Relaxed surfaces of IrGe (Pnma)

Miller indices refer to the conventional cell with roughly a = 5.6 Å, b = 3.5 Å, c = 6.3 Å. A slab's termination, or an adsorbate's site, needn't be the most stable one. Unless it was free, the lattice is the bulk crystal's, which may come from another functional.

A (011) slab (16 Ge and 16 Ir atoms), relaxed in r2SCAN:
32
Lattice="5.5685 0 0 0 7.2255 0 0 0 25.6864" pbc="T T F"
Ge 1.747 1.022 7.405
Ge 1.037 4.635 7.405
Ir 5.523 2.565 8.105
Ir 2.83 6.178 8.105
Ir 2.741 3.069 8.297
Ir 0.043 6.682 8.297
Ge 3.881 1.004 9.153
Ge 4.472 4.617 9.153
Ge 1.104 2.765 10.246
Ge 1.68 6.378 10.246
Ir 0.002 0.736 11.167
Ir 2.782 4.349 11.167
Ir 2.794 1.15 11.388
Ir 5.559 4.762 11.388
Ge 4.482 2.729 12.32
Ge 3.871 6.342 12.32
Ge 1.087 0.954 13.367
Ge 1.697 4.567 13.367
Ir 2.775 2.534 14.298
Ir 0.009 6.147 14.298
Ir 5.566 2.948 14.519
Ir 2.787 6.56 14.519
Ge 4.464 0.918 15.44
Ge 3.888 4.531 15.44
Ge 1.688 2.68 16.533
Ge 1.096 6.292 16.533
Ir 2.828 0.615 17.389
Ir 5.525 4.227 17.389
Ir 0.046 1.118 17.582
Ir 2.739 4.731 17.582
Ge 3.822 2.661 18.281
Ge 4.531 6.274 18.281

A (211) slab (20 Ge and 20 Ir atoms), relaxed in r2SCAN:
40
Lattice="7.2255 0 0 3.6833 8.3457 0 0 0 23.7957" pbc="T T F"
Ge 6.543 6.925 7.391
Ge 9.99 6.448 7.646
Ir 8 4.921 7.679
Ge 2.899 3.513 7.757
Ir 5.803 0.62 7.948
Ir 2.954 0.972 8.046
Ir 4.871 5.134 7.978
Ge 6.33 3.054 8.061
Ge 0.755 0.722 9.032
Ir 4.39 2.895 9.711
Ir 8.423 3.035 9.707
Ge 4.41 0.34 9.916
Ge 8.141 5.733 9.944
Ir 6.041 7.226 9.89
Ir 10.153 7.284 9.999
Ge 4.556 5.291 10.413
Ge 6.401 3.034 11.188
Ge 2.694 2.655 11.601
Ir 0.711 0.975 11.657
Ir 2.531 5.256 11.84
Ir 6.606 5.404 11.956
Ir 4.744 1.34 12.139
Ge 6.443 8.006 12.195
Ge 9.962 7.627 12.608
Ge 4.582 5.37 13.383
Ir 6.21 3.377 13.797
Ge 1.045 1.975 13.88
Ir 3.097 3.434 13.906
Ge 8.222 4.928 13.851
Ir 7.94 7.626 14.089
Ir 4.748 7.765 14.084
Ge 4.699 1.593 14.764
Ir 2.5 1.343 15.75
Ge 10.034 7.607 15.735
Ir 6.877 1.695 15.848
Ir 4.267 5.527 15.818
Ge 6.239 7.148 16.039
Ge 6.373 4.212 16.149
Ir 8.363 5.74 16.117
Ge 2.595 3.735 16.405

A (001) slab (12 Ge and 12 Ir atoms), relaxed in r2SCAN:
24
Lattice="3.5773 0 0 0 5.5685 0 0 0 32.1679" pbc="T T F"
Ge 0.894 4.411 7.384
Ir 2.683 2.832 8.074
Ir 2.683 0.082 8.453
Ge 0.894 1.686 9.311
Ge 2.683 3.925 10.298
Ir 0.894 0.012 11.125
Ir 0.894 2.787 11.591
Ge 2.683 1.081 12.469
Ge 0.894 4.482 13.443
Ir 2.683 2.79 14.249
Ir 2.683 5.568 14.771
Ge 0.894 1.714 15.589
Ge 2.683 3.855 16.579
Ir 0.894 0.001 17.397
Ir 0.894 2.778 17.919
Ge 2.683 1.086 18.725
Ge 0.894 4.487 19.699
Ir 2.683 2.781 20.577
Ir 2.683 5.557 21.043
Ge 0.894 1.644 21.87
Ge 2.683 3.883 22.857
Ir 0.894 5.486 23.715
Ir 0.894 2.736 24.094
Ge 2.683 1.158 24.784

A (101) slab (12 Ge and 12 Ir atoms), relaxed in r2SCAN:
24
Lattice="3.5773 0 0 0 8.3916 0 0 0 25.8596" pbc="T T F"
Ge 2.683 7.888 7.274
Ge 2.683 3.055 7.798
Ir 0.894 1.243 7.91
Ir 2.683 5.551 8.191
Ir 0.894 3.647 9.54
Ge 0.894 6.177 9.728
Ir 2.683 7.962 9.705
Ge 0.894 1.269 10.371
Ge 2.683 3.409 11.32
Ir 0.894 5.132 12.011
Ge 2.683 6.885 11.985
Ir 2.683 1.019 12.107
Ir 2.683 3.26 13.849
Ir 0.894 7.373 13.753
Ge 0.894 1.507 13.875
Ge 0.894 4.982 14.54
Ge 2.683 7.123 15.488
Ge 2.683 2.214 16.132
Ir 0.894 0.429 16.154
Ir 2.683 4.745 16.319
Ir 0.894 2.84 17.669
Ir 2.683 7.148 17.949
Ge 0.894 5.337 18.061
Ge 0.894 0.503 18.585

A (210) slab (20 Ge and 20 Ir atoms), relaxed in r2SCAN:
40
Lattice="6.2778 0 0 0 9.0663 0 0 0 24.7043" pbc="T T F"
Ge 0.647 0.412 7.241
Ge 2.491 4.945 7.241
Ir 1.87 2.533 7.574
Ir 1.269 7.066 7.574
Ge 3.761 1.499 8.604
Ir 4.333 3.993 8.622
Ge 5.655 6.032 8.604
Ir 5.084 8.526 8.622
Ge 0.407 3.288 9.307
Ge 2.732 7.822 9.307
Ir 1.305 0.747 9.685
Ir 1.834 5.281 9.685
Ir 5 2.108 10.698
Ir 4.417 6.641 10.698
Ge 3.649 4.191 10.981
Ge 5.768 8.724 10.981
Ge 2.7 1.443 11.543
Ge 0.439 5.977 11.543
Ir 1.334 3.489 11.768
Ir 1.805 8.022 11.768
Ir 4.473 0.447 12.937
Ir 4.944 4.98 12.937
Ge 5.839 2.493 13.162
Ge 3.578 7.026 13.162
Ge 2.629 4.278 13.723
Ge 0.51 8.811 13.723
Ir 1.861 1.828 14.007
Ir 1.278 6.362 14.007
Ir 4.444 3.189 15.02
Ir 4.973 7.722 15.02
Ge 3.546 0.648 15.398
Ge 5.871 5.181 15.398
Ge 0.622 2.437 16.1
Ir 1.945 4.476 16.082
Ge 2.516 6.97 16.1
Ir 1.194 9.009 16.082
Ir 5.009 1.403 17.13
Ir 4.408 5.936 17.13
Ge 3.786 3.524 17.463
Ge 5.63 8.057 17.463

A (311) slab (28 Ge and 28 Ir atoms), relaxed in r2SCAN:
56
Lattice="7.2255 0 0 1.9121 10.8606 0 0 0 25.7657" pbc="T T F"
Ge 4.802 8.868 7.342
Ir 2.984 0.481 7.778
Ge 8.282 8.192 7.842
Ir 6.233 6.911 7.989
Ge 1.169 5.477 8.327
Ir 3.206 7.135 8.267
Ge 4.589 5.087 8.703
Ge 0.871 0.664 8.873
Ir 3.938 2.707 9.034
Ir 1.12 3.111 9.121
Ge 4.626 0.102 9.438
Ir 8.586 9.733 9.678
Ir 4.375 9.485 9.759
Ge 6.409 8.089 10.085
Ge 6.157 3.029 10.155
Ir 6.719 5.411 10.333
Ir 2.649 5.244 10.387
Ge 2.867 7.734 10.63
Ge 2.578 2.801 11.089
Ir 0.545 1.335 11.375
Ir 4.652 1.511 11.426
Ge 4.659 5.7 11.791
Ge 4.565 10.837 11.765
Ir 8.028 7.992 11.915
Ir 4.849 8.163 12.146
Ge 8.22 10.428 12.246
Ge 8.169 5.393 12.31
Ir 6.153 3.784 12.67
Ir 2.985 4.221 13.096
Ge 0.968 2.613 13.456
Ge 2.83 8.438 13.52
Ir 6.201 10.703 13.62
Ir 1.11 0.014 13.851
Ge 4.479 2.306 13.975
Ge 6.485 8.029 14.001
Ir 4.486 6.494 14.34
Ir 1.367 6.67 14.391
Ge 6.56 5.205 14.676
Ge 6.271 0.272 15.136
Ir 2.418 2.594 15.432
Ir 6.488 2.761 15.379
Ge 2.98 4.976 15.611
Ge 4.641 10.777 15.681
Ir 6.674 9.381 16.007
Ir 2.464 9.134 16.088
Ge 4.512 7.904 16.328
Ir 8.018 4.895 16.644
Ir 5.2 5.299 16.732
Ge 8.266 7.341 16.893
Ge 4.548 2.919 17.063
Ge 0.743 2.529 17.439
Ir 5.932 0.87 17.499
Ir 2.905 1.094 17.777
Ge 2.767 10.674 17.923
Ir 6.154 7.524 17.988
Ge 6.248 9.999 18.423

A (111) slab (16 Ge and 16 Ir atoms), relaxed in r2SCAN:
32
Lattice="6.6186 0 0 1.9335 6.962 0 0 0 24.9627" pbc="T T F"
Ir 7.305 4.513 7.625
Ge 5.009 5.093 7.989
Ge 0.986 2.32 8.405
Ir 3.245 3.438 8.383
Ge 4.575 1.421 8.588
Ir 2.313 0.373 8.701
Ge 2.35 5.829 8.669
Ir 6.642 6.245 9.727
Ir 5.752 3.21 9.768
Ge 3.318 3.746 10.764
Ir 1.423 2.18 11.02
Ge 2.873 0.189 11.125
Ge 5.643 1.183 11.245
Ir 2.468 6.132 11.164
Ge 7.213 4.49 11.483
Ir 4.817 4.966 12.269
Ir 3.735 1.996 12.693
Ge 1.339 2.472 13.48
Ge 2.909 5.779 13.718
Ir 6.084 0.83 13.798
Ge 5.679 6.773 13.838
Ir 7.129 4.782 13.943
Ge 5.234 3.216 14.199
Ir 1.91 0.717 15.235
Ir 2.8 3.752 15.195
Ge 6.202 1.134 16.294
Ir 6.239 6.589 16.261
Ge 3.977 5.541 16.375
Ir 5.308 3.524 16.579
Ge 7.567 4.642 16.558
Ge 3.543 1.869 16.974
Ir 1.247 2.449 17.338

A (102) slab (16 Ge and 16 Ir atoms), relaxed in r2SCAN:
32
Lattice="3.5773 0 0 0 12.7846 0 0 0 24.8071" pbc="T T F"
Ir 2.683 0.521 7.551
Ge 2.683 10.955 7.91
Ir 2.683 3.252 8.103
Ge 0.894 4.88 8.253
Ge 2.683 7.726 8.417
Ge 0.894 1.627 8.695
Ir 0.894 9.384 8.65
Ir 0.894 12.067 9.526
Ir 2.683 5.63 9.72
Ge 2.683 3.15 10.594
Ir 2.683 8.202 10.844
Ge 0.894 10.087 11.025
Ir 0.894 1.536 11.223
Ge 2.683 12.371 11.185
Ge 0.894 6.619 11.411
Ir 0.894 4.257 12.058
Ir 2.683 10.295 12.749
Ge 2.683 7.934 13.396
Ir 2.683 0.233 13.584
Ge 0.894 2.181 13.622
Ge 2.683 4.466 13.782
Ir 0.894 6.35 13.963
Ge 0.894 11.402 14.213
Ir 0.894 8.923 15.087
Ir 2.683 2.485 15.281
Ge 2.683 0.141 16.112
Ir 2.683 5.169 16.157
Ge 0.894 6.827 16.39
Ge 2.683 9.673 16.554
Ir 0.894 11.301 16.704
Ge 0.894 3.597 16.897
Ir 0.894 1.248 17.256
